Relaxed structures: Ca5Zn4Ga

Films of Ca5Zn4Ga were cut with (110) or (101) faces. Each has the bulk's composition, and bare surfaces. Indices refer to the conventional cell of the ordered crystal (P4/mmm). On the cubic axes of the simpler crystal in which Zn and Ga aren't told apart, (110) is of the type {110} and (101) is of the type {510}. The in-plane lattice was held at the bulk's, and all atoms relaxed.

The (110) surface of Ca5Zn4Ga (P4/mmm), 10.2 Å film, relaxed in r2SCAN:
40
Lattice="18.2263 0 0 0 5.1743 0 0 0 20.6735" pbc="T T F"
Ca 0 2.587 6.284
Ca 3.637 2.587 6.329
Ca 14.59 2.587 6.329
Ca 7.287 2.587 6.377
Ca 10.939 2.587 6.377
Zn 1.805 0 6.738
Ga 9.113 0 6.691
Zn 16.422 0 6.738
Zn 5.453 0 6.773
Zn 12.773 0 6.773
Zn 1.781 2.587 8.735
Zn 16.446 2.587 8.735
Zn 5.429 2.587 8.785
Ga 9.113 2.587 8.823
Zn 12.797 2.587 8.785
Ca 0 0 9.13
Ca 3.624 0 9.132
Ca 14.603 0 9.132
Ca 7.271 0 9.156
Ca 10.956 0 9.156
Ca 0 2.587 11.543
Ca 3.624 2.587 11.542
Ca 7.271 2.587 11.518
Ca 10.956 2.587 11.518
Ca 14.603 2.587 11.542
Zn 1.781 0 11.938
Zn 5.429 0 11.888
Ga 9.113 0 11.85
Zn 12.797 0 11.888
Zn 16.446 0 11.938
Zn 1.805 2.587 13.935
Zn 5.453 2.587 13.9
Zn 12.773 2.587 13.9
Zn 16.422 2.587 13.935
Ga 9.113 2.587 13.982
Ca 3.637 0 14.344
Ca 7.287 0 14.296
Ca 10.939 0 14.296
Ca 14.59 0 14.344
Ca 0 0 14.389

The (110) surface of Ca5Zn4Ga (P4/mmm), 10.2 Å film, relaxed in PBEsol:
40
Lattice="18.0154 0 0 0 5.1156 0 0 0 20.6735" pbc="T T F"
Ca 0 2.558 6.319
Ca 3.596 2.558 6.359
Ca 7.202 2.558 6.397
Ca 10.813 2.558 6.397
Ca 14.42 2.558 6.359
Ga 9.008 0 6.734
Zn 1.784 0 6.793
Zn 5.395 0 6.812
Zn 12.62 0 6.812
Zn 16.231 0 6.793
Zn 1.763 2.558 8.754
Zn 5.376 2.558 8.8
Ga 9.008 2.558 8.837
Zn 12.639 2.558 8.8
Zn 16.252 2.558 8.754
Ca 0 0 9.154
Ca 3.583 0 9.151
Ca 7.184 0 9.172
Ca 10.831 0 9.172
Ca 14.432 0 9.151
Ca 0 2.558 11.519
Ca 3.583 2.558 11.523
Ca 7.184 2.558 11.501
Ca 10.831 2.558 11.501
Ca 14.432 2.558 11.523
Ga 9.008 0 11.837
Zn 1.763 0 11.92
Zn 5.376 0 11.874
Zn 12.639 0 11.874
Zn 16.252 0 11.92
Zn 1.784 2.558 13.881
Zn 5.395 2.558 13.861
Ga 9.008 2.558 13.94
Zn 12.62 2.558 13.861
Zn 16.231 2.558 13.881
Ca 3.596 0 14.314
Ca 7.202 0 14.277
Ca 10.813 0 14.277
Ca 14.42 0 14.314
Ca 0 0 14.355
